Relaxed surfaces of Cu3As2O8 (P21/c)

Miller indices refer to the conventional cell with roughly a = 5.4 Å, b = 11.6 Å, c = 5.1 Å, beta = 111.7°. A slab's termination, or an adsorbate's site, needn't be the most stable one. Unless it was free, the lattice is the bulk crystal's, which may come from another functional.

A (010) slab (4 As, 6 Cu and 16 O atoms), relaxed in RPBE:
26
Lattice="5.2709 0 0 -2.2321 5.2045 0 0 0 24.6479" pbc="T T F"
O 3.382 2.448 6.959
O 0.83 4.891 7.083
Cu -0.381 3.487 7.407
As 2.729 1.178 7.897
O 1.05 1.404 8.238
Cu 0.011 0.041 9.323
O -0.69 4.036 9.294
O 3.682 1.153 9.41
O 2.02 3.806 10.28
As 0.373 4.039 10.711
Cu 3.254 1.848 11.283
O 2.155 0.256 11.555
O -0.179 2.642 11.607
O 2.456 2.642 13.041
O 4.791 0.256 13.093
Cu 0.619 1.848 13.364
As 3.008 4.039 13.937
O -0.616 3.806 14.368
O 1.046 1.153 15.238
Cu 2.647 0.042 15.324
O 1.946 4.036 15.354
O 3.686 1.404 16.41
As 0.094 1.178 16.751
Cu 2.254 3.487 17.241
O -1.806 4.891 17.565
O 0.747 2.448 17.688

A (010) slab with C added as an adsorbate (4 As, 1 C, 6 Cu and 16 O atoms, net moment 0.2 μB), relaxed in RPBE with the first 17 atoms held:
27
Lattice="5.2709 0 0 -2.2321 5.2045 0 0 0 24.6479" pbc="T T F"
O 3.382 2.448 5.709
O 0.83 4.891 5.833
Cu -0.381 3.487 6.157
As 2.729 1.178 6.647
O 1.05 1.404 6.988
O -0.69 4.036 8.044
Cu 0.011 0.041 8.073
O 3.682 1.153 8.16
O 2.02 3.806 9.03
As 0.373 4.039 9.461
Cu 3.254 1.848 10.033
O 2.155 0.256 10.305
O -0.179 2.642 10.357
O 4.791 0.256 11.843
O 2.456 2.642 11.791
Cu 0.619 1.848 12.114
As 3.008 4.039 12.687
O -0.574 3.772 13.409
O 0.901 1.404 14.046
Cu 2.699 0.293 14.214
O 2.072 4.175 14.153
As -0.218 2.448 14.863
O 3.537 1.779 15.238
Cu 2.348 3.802 16.147
O 0.413 3.281 16.185
C 3.256 4.396 17.57
O -1.501 4.785 18.521

A (010) slab with OH added as an adsorbate (4 As, 6 Cu, 1 H and 17 O atoms, net moment 1 μB), relaxed in r2SCAN with the first 8 atoms held:
28
Lattice="5.091 0 0 -2.0146 5.0274 0 0 0 24.2938" pbc="T T F"
O 2.244 2.635 5.687
O 4.596 0.335 5.839
Cu 0.657 1.765 6.153
As 2.939 3.873 6.571
O -0.489 3.627 6.861
O 1.056 1.132 7.944
Cu 0.524 4.978 7.986
O 2.083 3.891 8.09
O 3.534 1.379 8.944
As 0.069 1.152 9.36
Cu 2.53 3.196 9.864
O 0.629 2.547 10.172
O -1.491 4.79 10.178
O 3.174 2.528 11.6
O 1.072 4.821 11.674
Cu -0.056 3.254 11.868
As 2.59 1.182 12.478
O 0.958 1.408 12.84
O -0.524 3.895 13.619
Cu 3.034 5.008 13.781
O 3.561 1.175 13.917
O 2.042 3.609 14.748
As 0.395 3.751 15.086
Cu 3.232 1.56 15.744
O 2.002 0.187 15.88
O -0.184 2.42 15.917
O 2.896 1.958 17.421
H 2.189 1.35 17.685

A (010) slab with O added as an adsorbate (4 As, 6 Cu and 17 O atoms), relaxed in r2SCAN with the first 8 atoms held:
27
Lattice="5.091 0 0 -2.0146 5.0274 0 0 0 24.2938" pbc="T T F"
O 2.244 2.635 5.687
O 4.596 0.335 5.839
Cu 0.657 1.765 6.153
As 2.939 3.873 6.571
O -0.489 3.627 6.861
O 1.056 1.132 7.944
Cu 0.524 4.978 7.986
O 2.083 3.891 8.09
O 3.534 1.383 8.942
As 0.068 1.153 9.36
Cu 2.542 3.193 9.857
O 0.628 2.545 10.179
O -1.495 4.792 10.181
O 3.186 2.524 11.598
O 1.052 4.804 11.625
Cu -0.037 3.229 11.894
As 2.597 1.16 12.444
O 0.958 1.407 12.825
O -0.483 3.901 13.683
Cu 5.064 0.014 13.775
O 3.478 1.127 13.93
O 2.119 3.563 14.652
As 0.483 3.799 15.115
Cu 2.466 1.778 15.519
O 0.019 2.272 15.83
O 2.143 0.008 16.141
O 1.171 2.346 16.773

A (010) slab with O added as an adsorbate (4 As, 6 Cu and 17 O atoms, net moment 1.5 μB), relaxed in r2SCAN with the first 8 atoms held:
27
Lattice="5.091 0 0 -2.0146 5.0274 0 0 0 24.2938" pbc="T T F"
O 2.244 2.635 5.687
O 4.596 0.335 5.839
Cu 0.657 1.765 6.153
As 2.939 3.873 6.571
O -0.489 3.627 6.861
O 1.056 1.132 7.944
Cu 0.524 4.978 7.986
O 2.083 3.891 8.09
O 3.533 1.403 8.905
As 0.06 1.166 9.355
Cu 2.555 3.155 9.851
O 0.609 2.573 10.151
O -1.5 4.807 10.179
O 1.1 4.878 11.43
O 3.204 2.51 11.572
Cu -0.126 3.45 11.753
As 2.611 1.107 12.467
O 0.993 1.661 12.781
O -0.33 4.464 13.327
Cu 0.136 0.264 13.618
O 3.686 1.293 13.817
O 2.42 3.838 14.49
Cu 3.351 2.287 15.506
O 0.092 2.853 15.748
As 1.31 4.001 15.883
O 2.919 0.532 16.289
O 2.418 3.179 16.899

A (010) slab (4 As, 6 Cu and 16 O atoms), relaxed in r2SCAN with the first 8 atoms held:
26
Lattice="5.091 0 0 -2.0146 5.0274 0 0 0 24.2938" pbc="T T F"
O 2.244 2.635 5.687
O 4.596 0.335 5.839
Cu 0.657 1.765 6.153
As 2.939 3.873 6.571
O -0.489 3.627 6.861
O 1.056 1.132 7.944
Cu 0.524 4.978 7.986
O 2.083 3.891 8.09
O 3.537 1.384 8.938
As 0.071 1.145 9.361
Cu 2.551 3.183 9.854
O 0.642 2.519 10.198
O -1.495 4.781 10.174
O 3.196 2.524 11.593
O 1.04 4.781 11.55
Cu 0.003 3.198 11.937
As 2.626 1.128 12.398
O 1.002 1.385 12.836
O -0.364 3.949 13.736
O 3.586 1.095 13.824
Cu -1.967 4.994 13.811
O 2.183 3.548 14.832
As 0.499 3.752 15.249
Cu 2.874 1.833 15.479
O -0.124 2.42 15.999
O 2.409 0.156 16.135

A (010) slab with O2H added as an adsorbate (4 As, 6 Cu, 1 H and 18 O atoms, net moment 2.9 μB), relaxed in r2SCAN with the first 8 atoms held:
29
Lattice="5.091 0 0 -2.0146 5.0274 0 0 0 24.2938" pbc="T T F"
O 2.244 2.635 5.687
O 4.596 0.335 5.839
Cu 0.657 1.765 6.153
As 2.939 3.873 6.571
O -0.489 3.627 6.861
O 1.056 1.132 7.944
Cu 0.524 4.978 7.986
O 2.083 3.891 8.09
O 3.538 1.379 8.946
As 0.073 1.146 9.361
Cu 2.541 3.191 9.864
O 0.642 2.531 10.184
O -1.486 4.782 10.174
O 3.191 2.529 11.604
O 1.062 4.806 11.618
Cu -0.012 3.219 11.901
As 2.613 1.159 12.449
O 0.98 1.393 12.836
O -0.448 3.907 13.665
Cu 3.078 4.994 13.79
O 3.567 1.126 13.886
O 2.122 3.566 14.754
As 0.471 3.756 15.134
Cu 3.194 1.716 15.694
O -0.102 2.41 15.945
O 2.178 0.115 16.043
O 2.493 2.319 17.381
O 2.827 3.601 17.623
H 2.155 3.885 18.272

A (010) slab with O2H added as an adsorbate (4 As, 6 Cu, 1 H and 18 O atoms, net moment 1 μB), relaxed in r2SCAN with the first 8 atoms held:
29
Lattice="5.091 0 0 -2.0146 5.0274 0 0 0 24.2938" pbc="T T F"
O 2.244 2.635 5.687
O 4.596 0.335 5.839
Cu 0.657 1.765 6.153
As 2.939 3.873 6.571
O -0.489 3.627 6.861
O 1.056 1.132 7.944
Cu 0.524 4.978 7.986
O 2.083 3.891 8.09
O 3.534 1.38 8.945
As 0.07 1.15 9.36
Cu 2.534 3.194 9.861
O 0.631 2.54 10.181
O -1.493 4.788 10.178
O 3.175 2.53 11.599
O 1.059 4.806 11.648
Cu -0.041 3.231 11.894
As 2.597 1.168 12.455
O 0.964 1.398 12.841
O -0.502 3.882 13.668
Cu 3.046 5.014 13.794
O 3.538 1.152 13.903
O 2.062 3.627 14.814
As 0.41 3.842 15.141
Cu 3.095 1.757 15.685
O 2 0.206 15.977
O -0.183 2.525 16.02
H -0.634 2.835 17.393
O 2.696 2.315 17.535
O 3.737 2.824 18.159

A (010) slab with O2H added as an adsorbate (4 As, 6 Cu, 1 H and 18 O atoms, net moment 1 μB), relaxed in r2SCAN with the first 8 atoms held:
29
Lattice="5.091 0 0 -2.0146 5.0274 0 0 0 24.2938" pbc="T T F"
O 2.244 2.635 5.687
O 4.596 0.335 5.839
Cu 0.657 1.765 6.153
As 2.939 3.873 6.571
O -0.489 3.627 6.861
O 1.056 1.132 7.944
Cu 0.524 4.978 7.986
O 2.083 3.891 8.09
O 3.535 1.378 8.947
As 0.071 1.149 9.361
Cu 2.532 3.195 9.863
O 0.633 2.538 10.181
O -1.489 4.786 10.178
O 3.18 2.524 11.598
O 1.065 4.802 11.659
Cu -0.045 3.232 11.891
As 2.603 1.167 12.463
O 0.97 1.397 12.844
O -0.506 3.874 13.669
Cu 3.05 5.014 13.797
O 3.548 1.157 13.908
O 2.072 3.621 14.796
As 0.417 3.801 15.13
Cu 3.098 1.732 15.704
O 2.027 0.172 15.974
O -0.131 2.449 15.986
H 0.781 2.102 17.158
O 2.643 2.308 17.476
O 1.451 2.006 17.948

A (010) slab (4 As, 6 Cu and 16 O atoms), relaxed in r2SCAN with the first 8 atoms held:
26
Lattice="5.091 0 0 -2.0146 5.0274 0 0 0 24.2938" pbc="T T F"
O 2.244 2.635 5.687
O 4.596 0.335 5.839
Cu 0.657 1.765 6.153
As 2.939 3.873 6.571
O -0.489 3.627 6.861
O 1.056 1.132 7.944
Cu 0.524 4.978 7.986
O 2.083 3.891 8.09
O 3.537 1.379 8.946
As 0.071 1.145 9.36
Cu 2.537 3.194 9.862
O 0.64 2.525 10.193
O -1.487 4.782 10.174
O 3.185 2.525 11.596
O 1.059 4.784 11.615
Cu -0.01 3.198 11.923
As 2.615 1.146 12.43
O 0.989 1.38 12.842
O -0.462 3.895 13.697
O 3.597 1.129 13.849
Cu 3.068 4.974 13.798
O 2.059 3.627 14.928
As 0.396 3.871 15.214
Cu 3.205 1.758 15.641
O 2.052 0.329 15.954
O -0.295 2.629 16.095
